Relaxed point defects in SrHf15O31 (P1)

Each is one defect in a periodic cell, named by the atoms that it adds and removes. Nearby atoms may have rearranged, and its site needn't be the most stable one. Unless it was free, the lattice is the bulk crystal's, which may come from another functional.

One O vacancy (Hf30O61Sr2, charge +1, atomic moments summing to 0.5 μB), loosely relaxed in r2SCAN:
93
Lattice="6.5731 7.9495 -0.0049 -0.0193 -0.0083 10.3646 7.1284 -7.9511 -0.0015" pbc="T T T"
Hf 3.544 -3.858 0.017
Hf 10.403 -3.859 0.014
Sr 6.539 7.87 0.004
O 8.13 4.806 0.718
O 8.391 -3.178 0.769
O 11.533 0.632 0.863
O 4.753 0.602 1.048
O 5.32 3.966 1.048
O 5.54 -3.98 1.117
O 7.289 -5.86 1.225
O 3.812 -2.079 1.24
O 10.702 -2.117 1.227
O 8.868 -0.216 1.248
O 2.062 -0.099 1.244
O 7.118 2.132 1.213
O 3.154 2.651 1.627
O 9.917 2.725 1.565
Hf 5.233 2.2 2.094
Hf 11.844 2.041 2.178
Hf 1.87 -1.91 2.269
Hf 8.824 -1.943 2.33
Hf 1.63 1.616 2.485
Hf 8.611 1.534 2.617
Hf 5.165 -2.59 2.749
Hf 5.057 5.489 2.72
O 7.174 -2.883 3.246
O 7.006 4.988 3.338
O 10.525 1.002 3.414
O 6.848 -6.262 3.679
O 8.321 -0.334 3.737
O 6.561 1.692 3.65
O 4.817 3.662 3.735
O 5.051 -4.292 3.806
O 3.275 -2.366 3.766
O 10.237 -2.261 3.754
O 1.837 -0.086 3.783
O 5.366 -0.892 3.906
O 9.077 -5.002 4.044
O 12.41 -0.965 4.049
O 8.746 2.918 4.121
Hf 7.118 -4.443 4.802
Hf 6.842 3.513 4.818
Hf 10.441 -0.393 4.856
Hf 3.537 -0.601 5
Hf 7.162 -7.835 5.248
Hf 10.368 -3.926 5.244
Hf 6.826 0.079 5.171
Hf 10.063 3.96 5.273
O 4.808 0.71 5.825
O 8.436 -3.306 5.856
O 8.165 4.609 5.949
O 11.791 0.652 5.957
O 8.864 -0.072 6.21
O 5.29 3.863 6.238
O 7.428 -6.025 6.272
O 5.576 -4.099 6.264
O 10.616 -2.085 6.347
O 2.001 -0.108 6.299
O 7.071 1.86 6.258
O 3.782 -2.095 6.358
O 6.614 -1.311 6.639
O 9.949 2.62 6.711
O 3.08 2.682 6.729
O 6.373 6.635 6.675
Hf 5.351 -5.88 7.434
Hf 8.604 -1.898 7.383
Hf 5.056 2.085 7.396
Hf 1.719 -1.905 7.466
Hf 5.331 -2.477 7.817
Hf 8.616 1.549 7.816
Hf 5.002 5.485 7.768
Hf 1.777 1.572 7.868
O 7.251 -2.983 8.504
O 6.939 5.005 8.535
O 3.793 1.058 8.608
O 10.594 1.065 8.585
O 6.631 1.852 8.729
O 6.918 -6.106 8.752
O 1.722 -0.262 8.835
O 8.543 -0.283 8.767
O 3.164 -2.382 8.896
O 9.979 -2.423 8.884
O 4.781 3.698 8.927
O 5.076 -4.248 8.963
O 12.042 -1.134 9.167
O 5.24 -1.168 9.258
O 8.773 2.949 9.326
O 9.042 -5.038 9.411
Hf 7.089 -4.398 10.002
Hf 3.511 -0.428 10.009
Hf 10.337 -0.447 9.952
Hf 6.85 3.568 9.952
Sr 6.833 0.013 10.344

One Sr vacancy (Hf30O62Sr, charge -1, atomic moments summing to 0.9 μB), loosely relaxed in r2SCAN:
93
Lattice="6.5731 7.9495 -0.0049 -0.0193 -0.0083 10.3646 7.1284 -7.9511 -0.0015" pbc="T T T"
Hf 3.554 -3.867 0.007
Hf 10.434 -3.86 0.04
O 8.417 -3.097 0.717
O 8.126 4.752 0.737
O 4.723 0.577 0.906
O 11.68 0.594 0.891
O 5.541 -3.974 1.1
O 5.289 3.925 1.12
O 3.821 -2.096 1.229
O 2.009 -0.168 1.226
O 8.91 -0.185 1.233
O 7.083 2.055 1.237
O 7.367 -5.741 1.272
O 10.707 -2.11 1.276
O 3.086 2.702 1.531
O 9.958 2.679 1.518
Hf 5.37 -5.918 2.15
Hf 5.02 2.018 2.186
Hf 1.92 -1.896 2.256
Hf 8.82 -1.931 2.311
Hf 1.691 1.517 2.523
Hf 8.611 1.563 2.593
Hf 5.194 -2.587 2.749
Hf 4.955 5.372 2.761
O 7.199 -2.897 3.207
O 6.936 5.034 3.217
O 3.666 1.035 3.431
O 10.546 1.013 3.401
O 6.833 -6.281 3.692
O 3.307 -2.281 3.738
O 1.481 -0.321 3.73
O 8.341 -0.311 3.719
O 6.56 1.694 3.693
O 5.052 -4.271 3.802
O 10.184 -2.293 3.772
O 4.78 3.682 3.815
O 9.006 -4.95 4.035
O 5.488 -0.986 3.985
O 12.355 -1.008 4.024
O 8.753 3 4.058
Hf 7.118 -4.446 4.777
Hf 3.547 -0.386 4.82
Hf 10.446 -0.381 4.82
Hf 6.849 3.508 4.788
Hf 7.148 -7.862 5.208
Hf 6.854 0.089 5.191
Hf 10.319 -3.966 5.278
Hf 3.493 -3.912 5.291
O 8.418 -3.315 5.899
O 8.144 4.648 5.885
O 4.901 0.622 5.966
O 11.762 0.641 5.958
O 7.396 -6.04 6.249
O 2.005 -0.071 6.218
O 8.887 -0.071 6.207
O 5.589 -4.079 6.255
O 7.135 1.903 6.254
O 5.298 3.824 6.271
O 3.781 -2.09 6.367
O 10.632 -2.128 6.37
O 6.695 -1.316 6.661
O 3.073 2.625 6.714
O 9.951 2.66 6.707
O 6.37 6.63 6.69
Hf 5.386 -5.857 7.411
Hf 1.756 -1.874 7.45
Hf 8.627 -1.867 7.397
Hf 5.036 2.039 7.435
Hf 5.106 5.407 7.719
Hf 5.344 -2.452 7.785
Hf 8.63 1.564 7.818
Hf 1.718 1.543 7.898
O 7.287 -2.911 8.546
O 6.99 4.893 8.47
O 3.721 1.085 8.639
O 10.661 1.065 8.59
O 6.93 -6.032 8.717
O 6.633 1.814 8.736
O 1.652 -0.283 8.794
O 8.591 -0.253 8.778
O 5.083 -4.219 8.944
O 3.121 -2.398 8.918
O 10.162 -2.284 8.934
O 4.8 3.679 8.96
O 5.176 -1.115 9.174
O 9.072 -4.932 9.327
O 12.084 -1.314 9.328
O 8.777 2.905 9.353
Hf 7.124 -4.433 10.018
Hf 3.406 -0.447 9.973
Hf 10.427 -0.334 10.043
Hf 6.837 3.518 10.017
Sr 6.825 -0.053 10.32

One Hf vacancy (Hf29O62Sr2, charge -4), loosely relaxed in r2SCAN:
93
Lattice="6.5731 7.9495 -0.0049 -0.0193 -0.0083 10.3646 7.1284 -7.9511 -0.0015" pbc="T T T"
Hf 3.564 -3.853 0.004
Hf 10.327 -3.804 0.077
Sr 6.946 -0.218 0.197
O 8.48 -3.174 0.567
O 11.652 0.741 0.812
O 8.049 4.827 0.753
O 4.754 0.564 0.902
O 11.052 -1.969 1.005
O 5.62 -3.96 1.123
O 9.069 0.19 1.105
O 5.251 3.871 1.13
O 7.401 -5.875 1.248
O 3.837 -2.123 1.246
O 2.041 -0.221 1.24
O 7.041 2.072 1.263
O 3.074 2.68 1.559
O 9.975 2.83 1.571
Hf 5.342 -5.865 2.185
Hf 5.037 2.046 2.193
Hf 1.949 -1.944 2.328
Hf 8.649 1.53 2.551
Hf 1.738 1.566 2.631
Hf 4.817 5.43 2.732
Hf 5.261 -2.637 2.818
O 6.886 5.065 3.246
O 7.075 -3.06 3.404
O 3.666 0.996 3.416
O 10.583 1.077 3.386
O 6.849 -6.236 3.695
O 1.476 -0.326 3.732
O 6.499 1.717 3.724
O 4.935 -4.329 3.832
O 3.325 -2.282 3.784
O 10.261 -2.305 3.812
O 8.393 -0.077 3.846
O 4.767 3.644 3.771
O 12.353 -0.893 3.871
O 5.5 -0.967 3.993
O 9.04 -5.017 4.126
O 8.707 3.047 4.051
Hf 10.327 -0.423 4.707
Hf 6.802 3.532 4.747
Hf 7.123 -4.425 4.807
Hf 3.586 -0.394 4.835
Hf 7.084 -7.883 5.194
Hf 10.362 -3.891 5.235
Hf 6.883 0.103 5.201
Hf 10.031 3.987 5.297
O 8.445 -3.351 5.943
O 11.713 0.614 5.929
O 8.126 4.618 5.929
O 4.895 0.643 5.965
O 2.034 -0.101 6.218
O 5.297 3.867 6.237
O 7.389 -6.121 6.297
O 5.57 -4.144 6.292
O 8.875 -0.093 6.279
O 7.104 1.906 6.302
O 3.783 -2.125 6.371
O 10.621 -2.083 6.354
O 6.383 6.579 6.598
O 6.659 -1.341 6.651
O 9.907 2.619 6.713
O 3.118 2.653 6.717
Hf 5.332 -5.937 7.428
Hf 1.733 -1.903 7.408
Hf 8.643 -1.902 7.402
Hf 5.089 2.087 7.417
Hf 5.351 -2.493 7.779
Hf 1.776 1.561 7.808
Hf 4.991 5.5 7.803
Hf 8.599 1.527 7.884
O 7.263 -3.023 8.468
O 3.8 1.01 8.565
O 10.538 1.12 8.621
O 6.946 5.012 8.562
O 6.917 -6.112 8.748
O 10.08 -2.397 8.844
O 1.706 -0.262 8.781
O 8.519 -0.322 8.818
O 6.621 1.78 8.801
O 3.139 -2.364 8.903
O 5.049 -4.243 8.959
O 12.095 -0.929 8.969
O 4.812 3.699 8.955
O 9.103 -5.075 9.328
O 5.278 -1.202 9.253
O 8.731 2.977 9.358
Hf 7.193 -4.389 10.044
Hf 3.537 -0.452 9.962
Hf 10.344 -0.428 10.044
Hf 6.781 3.513 10.033
Sr 6.546 7.894 10.341

One Hf vacancy (Hf29O62Sr2, charge -3, atomic moments summing to 0.8 μB), loosely relaxed in r2SCAN:
93
Lattice="6.5731 7.9495 -0.0049 -0.0193 -0.0083 10.3646 7.1284 -7.9511 -0.0015" pbc="T T T"
Hf 3.563 -3.852 0.018
Hf 10.454 -3.846 0.032
Sr 6.928 -0.174 0.189
O 8.432 -3.094 0.522
O 8.072 4.828 0.75
O 11.668 0.718 0.829
O 4.737 0.597 0.899
O 11.012 -2.007 1.02
O 5.622 -3.971 1.109
O 9.061 0.186 1.111
O 5.263 3.87 1.115
O 7.414 -5.845 1.223
O 3.853 -2.114 1.244
O 2.036 -0.215 1.245
O 7.046 2.086 1.267
O 3.05 2.734 1.555
O 9.981 2.825 1.574
Hf 5.331 -5.876 2.195
Hf 5.046 2.058 2.204
Hf 1.953 -1.943 2.332
Hf 8.642 1.532 2.56
Hf 1.739 1.567 2.632
Hf 4.813 5.431 2.748
Hf 5.265 -2.634 2.816
O 6.886 5.069 3.24
O 7.095 -3.078 3.357
O 3.666 1.009 3.411
O 10.578 1.08 3.398
O 6.858 -6.24 3.679
O 1.486 -0.322 3.736
O 6.507 1.714 3.721
O 4.953 -4.323 3.839
O 3.33 -2.28 3.784
O 10.259 -2.304 3.837
O 8.393 -0.081 3.846
O 4.766 3.645 3.774
O 12.352 -0.89 3.871
O 5.508 -0.973 3.992
O 8.71 3.056 4.046
O 9.038 -5.014 4.128
Hf 10.322 -0.421 4.71
Hf 6.809 3.532 4.747
Hf 7.121 -4.421 4.801
Hf 3.588 -0.391 4.828
Hf 7.094 -7.88 5.186
Hf 10.353 -3.893 5.245
Hf 6.888 0.094 5.206
Hf 10.037 3.99 5.292
O 11.716 0.596 5.927
O 8.133 4.615 5.932
O 8.431 -3.358 5.961
O 4.9 0.631 5.968
O 2.042 -0.097 6.22
O 5.303 3.863 6.239
O 7.388 -6.121 6.291
O 5.573 -4.141 6.302
O 8.873 -0.102 6.28
O 7.108 1.902 6.296
O 3.786 -2.121 6.368
O 10.605 -2.104 6.41
O 6.399 6.575 6.592
O 6.662 -1.36 6.663
O 3.123 2.645 6.715
O 9.913 2.608 6.701
Hf 1.759 -1.899 7.402
Hf 8.632 -1.895 7.411
Hf 11.883 1.993 7.393
Hf 5.092 2.075 7.402
Hf 5.333 -2.487 7.788
Hf 1.786 1.564 7.812
Hf 5.041 5.508 7.773
Hf 8.6 1.53 7.882
O 7.263 -3.009 8.544
O 3.792 1.04 8.581
O 10.541 1.117 8.623
O 6.966 5.018 8.562
O 6.899 -6.155 8.735
O 1.716 -0.262 8.782
O 8.507 -0.307 8.819
O 6.621 1.801 8.794
O 3.166 -2.372 8.893
O 9.989 -2.395 8.945
O 4.814 3.719 8.941
O 5.062 -4.258 8.964
O 12.063 -0.964 8.977
O 5.278 -1.171 9.238
O 9.069 -5.039 9.336
O 8.743 2.976 9.356
Hf 7.077 -4.498 9.97
Hf 3.538 -0.443 9.965
Hf 6.812 3.514 10.032
Hf 10.33 -0.425 10.053
Sr 6.543 7.847 10.336

One interstitial O atom (Hf30O63Sr2, charge -2), loosely relaxed in r2SCAN:
95
Lattice="6.5731 7.9495 -0.0049 -0.0193 -0.0083 10.3646 7.1284 -7.9511 -0.0015" pbc="T T T"
Hf 3.546 -3.819 0.004
Hf 10.361 -3.828 0.013
O 8.423 -3.192 0.69
O 8.058 4.873 0.706
O 4.64 0.773 0.766
O 11.584 0.673 0.877
O 5.534 -4.018 1.071
O 5.226 4.011 1.087
O 3.803 -2.074 1.2
O 10.64 -2.028 1.186
O 2.01 -0.166 1.235
O 8.942 -0.035 1.185
O 7.029 2.175 1.232
O 7.354 -5.826 1.257
O 9.894 2.768 1.521
O 3.045 2.789 1.594
O 6.654 -1.345 1.711
Hf 5.286 -5.831 2.197
Hf 8.542 -1.855 2.21
Hf 5.001 2.094 2.158
Hf 1.938 -1.903 2.306
Hf 1.72 1.586 2.613
Hf 8.561 1.593 2.559
Hf 5.359 -2.428 2.669
Hf 4.82 5.413 2.725
O 6.863 5.091 3.189
O 7.284 -3.068 3.365
O 3.685 0.991 3.357
O 10.496 1.098 3.41
O 6.813 -6.255 3.691
O 10.082 -2.26 3.716
O 3.327 -2.231 3.729
O 1.455 -0.299 3.724
O 8.334 -0.23 3.749
O 6.526 1.737 3.674
O 5.053 -4.241 3.779
O 4.724 3.71 3.777
O 12.284 -0.956 3.955
O 8.709 3.075 4.012
O 9.026 -5.033 4.149
O 5.482 -1.022 4.17
Hf 7.077 -4.444 4.806
Hf 3.565 -0.372 4.827
Hf 10.351 -0.361 4.771
Hf 6.809 3.57 4.75
Hf 7.09 -7.856 5.189
Hf 3.509 -3.877 5.207
Hf 6.839 0.134 5.214
Hf 10.3 -3.877 5.26
O 8.126 4.691 5.85
O 8.397 -3.306 5.934
O 4.877 0.721 5.931
O 11.709 0.669 5.923
O 2.001 -0.051 6.206
O 8.846 -0.022 6.213
O 7.109 1.978 6.235
O 5.268 3.918 6.226
O 7.36 -6.068 6.288
O 5.566 -4.066 6.26
O 3.762 -2.072 6.338
O 10.594 -2.039 6.331
O 6.344 6.656 6.647
O 6.648 -1.254 6.709
O 3.07 2.721 6.721
O 9.926 2.703 6.662
Hf 5.327 -5.854 7.388
Hf 1.731 -1.874 7.378
Hf 8.586 -1.855 7.4
Hf 5.049 2.141 7.38
Hf 5.298 -2.438 7.771
Hf 1.756 1.593 7.808
Hf 8.612 1.627 7.802
Hf 4.99 5.525 7.771
O 7.234 -2.95 8.519
O 3.743 1.074 8.516
O 6.939 5.012 8.485
O 10.595 1.127 8.577
O 6.883 -6.076 8.743
O 6.62 1.938 8.684
O 1.68 -0.239 8.768
O 8.561 -0.215 8.754
O 5.046 -4.208 8.929
O 3.117 -2.369 8.857
O 9.992 -2.356 8.866
O 4.765 3.748 8.933
O 5.194 -1.113 9.183
O 12.071 -1.102 9.194
O 9.038 -5.024 9.346
O 8.741 2.986 9.339
Hf 3.48 -0.406 9.934
Hf 7.079 -4.385 10.002
Hf 10.331 -0.386 9.974
Hf 6.797 3.602 9.99
Sr 7.095 -7.913 10.341
Sr 6.803 0.099 10.28

One interstitial O atom (Hf30O63Sr2, charge -1, atomic moments summing to 0.8 μB), loosely relaxed in r2SCAN:
95
Lattice="6.5731 7.9495 -0.0049 -0.0193 -0.0083 10.3646 7.1284 -7.9511 -0.0015" pbc="T T T"
Hf 3.545 -3.83 0.004
Hf 10.368 -3.813 0.001
O 8.413 -3.2 0.705
O 8.064 4.873 0.706
O 4.627 0.767 0.78
O 11.584 0.667 0.879
O 5.535 -4.02 1.078
O 5.221 4.019 1.083
O 3.809 -2.07 1.191
O 10.628 -2.028 1.19
O 2.006 -0.171 1.239
O 8.936 -0.033 1.186
O 7.017 2.179 1.236
O 7.355 -5.833 1.25
O 9.896 2.766 1.523
O 3.045 2.769 1.571
O 6.646 -1.352 1.704
Hf 5.285 -5.841 2.2
Hf 8.557 -1.844 2.222
Hf 5.016 2.116 2.169
Hf 1.936 -1.911 2.31
Hf 1.711 1.572 2.606
Hf 8.561 1.596 2.559
Hf 5.346 -2.447 2.669
Hf 4.82 5.425 2.724
O 6.862 5.094 3.19
O 7.288 -3.059 3.371
O 3.698 0.997 3.361
O 10.493 1.098 3.412
O 6.821 -6.258 3.686
O 10.084 -2.258 3.721
O 3.334 -2.237 3.724
O 1.47 -0.3 3.732
O 8.33 -0.23 3.746
O 6.523 1.738 3.679
O 5.06 -4.248 3.783
O 4.721 3.712 3.768
O 12.285 -0.952 3.956
O 8.708 3.076 4.011
O 9.034 -5.028 4.131
O 5.487 -1.017 4.157
Hf 6.813 3.579 4.747
Hf 7.073 -4.451 4.81
Hf 3.557 -0.383 4.832
Hf 10.352 -0.357 4.776
Hf 7.088 -7.858 5.188
Hf 3.509 -3.883 5.207
Hf 6.844 0.141 5.211
Hf 10.306 -3.872 5.259
O 8.129 4.692 5.85
O 8.395 -3.313 5.938
O 4.869 0.716 5.942
O 11.712 0.668 5.925
O 2.004 -0.049 6.213
O 8.838 -0.02 6.211
O 7.1 1.982 6.237
O 5.264 3.923 6.219
O 7.364 -6.066 6.282
O 5.567 -4.067 6.263
O 3.765 -2.069 6.331
O 10.589 -2.039 6.335
O 6.348 6.658 6.648
O 6.638 -1.263 6.699
O 3.069 2.71 6.715
O 9.926 2.702 6.663
Hf 5.324 -5.857 7.389
Hf 1.732 -1.879 7.377
Hf 8.588 -1.85 7.402
Hf 5.065 2.158 7.374
Hf 5.289 -2.447 7.768
Hf 1.745 1.591 7.799
Hf 8.613 1.631 7.802
Hf 4.994 5.533 7.767
O 7.233 -2.945 8.527
O 3.756 1.087 8.547
O 6.94 5.018 8.488
O 10.592 1.131 8.581
O 6.89 -6.081 8.738
O 6.62 1.944 8.685
O 1.696 -0.237 8.768
O 8.558 -0.213 8.751
O 5.052 -4.212 8.935
O 3.127 -2.374 8.853
O 9.982 -2.355 8.871
O 4.765 3.75 8.925
O 5.193 -1.096 9.168
O 12.06 -1.104 9.193
O 9.045 -5.015 9.337
O 8.739 2.985 9.342
Hf 3.466 -0.437 9.946
Hf 7.072 -4.396 10.005
Hf 10.328 -0.379 9.975
Hf 6.8 3.609 9.99
Sr 7.092 -7.925 10.334
Sr 6.805 0.109 10.276

One interstitial Sr atom (Hf30O62Sr3, charge +2), loosely relaxed in r2SCAN:
95
Lattice="6.5731 7.9495 -0.0049 -0.0193 -0.0083 10.3646 7.1284 -7.9511 -0.0015" pbc="T T T"
Hf 10.426 -3.878 0.007
Sr 6.841 -0.022 0.033
O 8.617 -3.012 0.603
O 11.664 0.656 0.816
O 8.062 4.745 0.786
O 4.675 0.603 0.919
O 10.869 -1.909 1.107
O 9.066 0.219 1.056
O 5.207 3.928 1.141
O 5.774 -4.038 1.163
O 3.824 -2.174 1.185
O 7.478 -5.942 1.299
O 2.009 -0.349 1.306
O 7.025 2.12 1.285
O 10.028 2.833 1.598
O 3.007 2.736 1.669
O 6.992 -1.711 2.053
Hf 8.969 -1.408 2.061
Hf 5.353 -5.949 2.17
Hf 5.015 2.03 2.234
Hf 1.948 -2.098 2.384
Sr 7.947 -3.97 2.551
Hf 5.232 -2.413 2.639
Hf 8.595 1.735 2.601
Hf 1.827 1.234 2.655
Hf 4.872 5.328 2.753
O 6.858 5.004 3.279
O 3.712 0.887 3.435
O 10.575 1.128 3.451
O 10.033 -2.336 3.597
O 6.878 -6.396 3.743
O 8.434 -0.144 3.672
O 6.551 1.742 3.743
O 5.609 -4.056 3.805
O 3.395 -2.38 3.771
O 1.519 -0.501 3.817
O 4.707 3.645 3.834
O 12.263 -1.034 3.973
O 8.745 3.124 4.043
O 5.529 -1.051 4.138
O 9.025 -5.205 4.238
Hf 10.395 -0.369 4.819
Hf 3.612 -0.496 4.926
Hf 6.804 3.518 4.854
Hf 7.077 -4.794 5.187
Hf 6.849 0.09 5.213
Hf 6.558 7.855 5.209
Hf 10.324 -3.999 5.291
Hf 10.091 3.981 5.342
O 8.333 -3.344 5.778
O 4.904 0.626 5.99
O 11.74 0.562 5.985
O 8.209 4.521 6.025
O 8.835 -0.098 6.184
O 10.553 -2.134 6.266
O 2.038 -0.178 6.292
O 7.087 1.915 6.29
O 5.266 3.85 6.289
O 7.383 -6.294 6.421
O 5.533 -4.287 6.408
O 3.841 -2.17 6.365
O 6.39 6.412 6.538
O 6.672 -1.334 6.699
O 9.917 2.512 6.658
O 3.062 2.649 6.774
Hf 8.614 -1.9 7.353
Hf 5.06 2.057 7.439
Hf 1.725 -1.944 7.461
Hf 11.847 1.885 7.545
Hf 5.355 -2.493 7.802
Hf 8.535 1.578 7.844
Hf 4.977 5.485 7.759
Hf 1.82 1.486 7.92
O 7.31 -3.052 8.455
O 3.779 1.015 8.619
O 12.056 -0.699 8.693
O 8.566 -0.313 8.733
O 6.854 5.156 8.695
O 6.924 -6.148 8.823
O 10.157 -2.364 8.836
O 10.427 1.306 8.776
O 6.6 1.824 8.777
O 3.159 -2.42 8.887
O 1.723 -0.313 8.856
O 5.108 -4.258 9.009
O 4.803 3.699 8.956
O 5.252 -1.208 9.246
O 8.658 3.047 9.288
O 9.085 -5.042 9.38
Hf 10.418 -0.396 9.814
Hf 7.114 -4.445 9.907
Hf 3.522 -0.51 9.988
Hf 6.767 3.545 10.028
Hf 3.508 -3.914 10.316
Sr 6.53 7.72 10.347

One interstitial Hf atom (Hf31O62Sr2, charge +4), loosely relaxed in r2SCAN:
95
Lattice="6.5731 7.9495 -0.0049 -0.0193 -0.0083 10.3646 7.1284 -7.9511 -0.0015" pbc="T T T"
Hf 10.368 -3.851 0.024
Hf 3.518 -3.85 0.001
Sr 13.679 -0.002 0.001
O 8.341 -3.12 0.722
O 7.993 4.945 0.744
O 11.572 0.548 0.947
O 4.798 0.532 0.957
O 5.516 -3.975 1.117
O 8.822 -0.171 1.146
O 3.766 -2.113 1.243
O 5.198 3.961 1.243
O 7.305 -5.847 1.283
O 10.638 -2.081 1.253
O 2.03 -0.165 1.274
O 7.023 2.153 1.251
O 3.069 2.667 1.542
O 9.89 2.715 1.485
Hf 4.981 1.991 2.226
Hf 11.836 2.055 2.154
Hf 1.937 -1.888 2.347
Hf 8.725 -1.894 2.25
Hf 1.706 1.559 2.565
Hf 8.562 1.577 2.572
Hf 5.192 -2.542 2.712
Hf 4.869 5.369 2.776
O 7.16 -2.887 3.219
O 6.886 5.086 3.245
O 10.473 1.065 3.377
O 3.644 1.081 3.472
O 8.319 -0.279 3.639
O 6.718 -6.292 3.731
O 10.108 -2.338 3.708
O 6.567 1.73 3.733
O 5.012 -4.239 3.766
O 3.331 -2.249 3.789
O 1.476 -0.308 3.766
O 4.766 3.723 3.929
O 8.89 -4.969 4.011
O 5.481 -0.957 3.993
O 12.319 -0.965 4.023
O 8.762 3.09 4.029
Hf 10.425 -0.449 4.619
Hf 6.833 3.565 4.627
Hf 7 -4.438 4.721
Hf 3.618 -0.337 4.849
Hf 7.168 -7.844 5.161
Hf 10.184 -3.976 5.198
Hf 6.871 -0.025 5.204
Hf 3.54 -3.839 5.252
O 8.326 -3.418 5.881
O 8.883 -0.581 5.99
O 4.994 0.69 5.976
O 8.158 4.629 5.975
O 11.224 0.743 6.104
O 5.493 -4.056 6.226
O 2.037 0.073 6.218
O 7.241 -6.077 6.296
O 10.715 -2.338 6.335
O 3.743 -1.997 6.348
O 7.619 1.655 6.294
O 5.8 3.655 6.466
O 6.624 -1.331 6.744
O 3.1 2.711 6.739
O 6.371 6.714 6.676
O 9.832 2.894 6.929
Hf 9.431 0.885 7.221
Hf 8.558 -2.141 7.442
Hf 1.798 -1.638 7.393
Hf 5.479 -5.729 7.511
Hf 4.901 2.028 7.481
Hf 7.822 3.289 7.554
Hf 5.261 -2.423 7.82
Hf 5.036 5.455 7.785
Hf 1.72 1.63 7.883
O 7.168 -3.088 8.5
O 7.05 4.952 8.463
O 8.709 -0.331 8.603
O 10.849 1.021 8.663
O 3.704 1.071 8.702
O 6.525 2.123 8.68
O 6.947 -6.084 8.808
O 3.133 -2.353 8.843
O 1.683 -0.21 8.809
O 9.972 -2.422 8.91
O 5.03 -4.253 8.97
O 4.764 3.779 9.038
O 12.116 -1.317 9.32
O 5.247 -1.203 9.336
O 9.026 -4.984 9.378
O 8.663 3.028 9.37
Hf 10.382 -0.505 10.014
Hf 7.074 -4.39 10.097
Hf 3.516 -0.459 10.063
Sr 6.908 0.21 10.072
Hf 6.703 3.639 10.243

O in place of one Sr atom (Hf30O63Sr, charge +2, atomic moments summing to 1.7 μB), loosely relaxed in r2SCAN:
94
Lattice="6.5731 7.9495 -0.0049 -0.0193 -0.0083 10.3646 7.1284 -7.9511 -0.0015" pbc="T T T"
Hf 3.595 -3.877 0.044
Hf 10.439 -3.88 0.05
O 12.964 -0.058 0.097
O 8.458 -3.086 0.701
O 8.18 4.668 0.808
O 11.892 0.44 0.856
O 4.698 0.564 0.905
O 5.554 -3.92 1.111
O 5.302 3.913 1.142
O 10.747 -2.065 1.214
O 8.866 -0.208 1.157
O 7.087 1.994 1.201
O 7.319 -5.748 1.279
O 3.808 -2.089 1.299
O 1.929 -0.19 1.254
O 10.064 2.519 1.384
O 3.083 2.687 1.514
Hf 5.427 -5.776 2.241
Hf 5.033 2.01 2.187
Hf 1.934 -1.92 2.317
Hf 8.808 -1.937 2.322
Hf 8.621 1.548 2.545
Hf 1.697 1.517 2.551
Hf 5.189 -2.531 2.784
Hf 4.963 5.352 2.76
O 7.208 -2.879 3.212
O 6.939 5.026 3.233
O 10.612 0.963 3.278
O 3.662 1.039 3.431
O 6.855 -6.272 3.705
O 10.194 -2.305 3.734
O 8.377 -0.277 3.68
O 6.577 1.701 3.679
O 5.065 -4.293 3.764
O 3.329 -2.271 3.81
O 1.493 -0.311 3.753
O 4.798 3.668 3.838
O 9.011 -4.937 4.029
O 5.499 -0.954 4.008
O 12.373 -1.019 4.019
O 8.781 3.004 4.008
Hf 7.147 -4.445 4.79
Hf 3.559 -0.357 4.841
Hf 10.477 -0.376 4.779
Hf 6.86 3.506 4.777
Hf 7.147 -7.861 5.21
Hf 6.883 0.126 5.168
Hf 10.336 -3.965 5.26
Hf 10.036 4.039 5.305
O 8.426 -3.323 5.908
O 11.758 0.66 5.928
O 8.137 4.638 5.906
O 4.925 0.632 5.984
O 5.583 -4.08 6.235
O 1.997 -0.066 6.229
O 8.916 -0.074 6.191
O 7.162 1.92 6.24
O 7.388 -6.029 6.258
O 10.647 -2.125 6.318
O 5.323 3.879 6.323
O 3.75 -2.113 6.459
O 6.737 -1.297 6.642
O 3.094 2.633 6.703
O 9.963 2.636 6.717
O 6.352 6.65 6.722
Hf 8.689 -1.861 7.333
Hf 5.362 -5.884 7.425
Hf 1.713 -1.824 7.428
Hf 5.017 2.041 7.449
Hf 5.465 -2.515 7.652
Hf 5.102 5.374 7.702
Hf 8.608 1.582 7.805
Hf 1.704 1.58 7.882
O 6.971 4.971 8.544
O 7.314 -2.854 8.562
O 10.69 0.983 8.649
O 6.917 -5.995 8.727
O 3.718 1.097 8.664
O 6.634 1.802 8.729
O 8.542 -0.274 8.763
O 1.595 -0.223 8.797
O 5.062 -4.198 8.914
O 10.32 -2.189 8.855
O 4.809 3.705 8.978
O 2.995 -2.306 9.089
O 4.91 -1.332 9.168
O 9.067 -4.896 9.305
O 8.797 2.951 9.301
O 12.388 -0.928 9.61
Hf 7.136 -4.397 10.007
Hf 10.205 -0.477 9.965
Hf 3.282 -0.36 10.047
Hf 6.868 3.495 10.032
Sr 6.702 -0.141 10.241
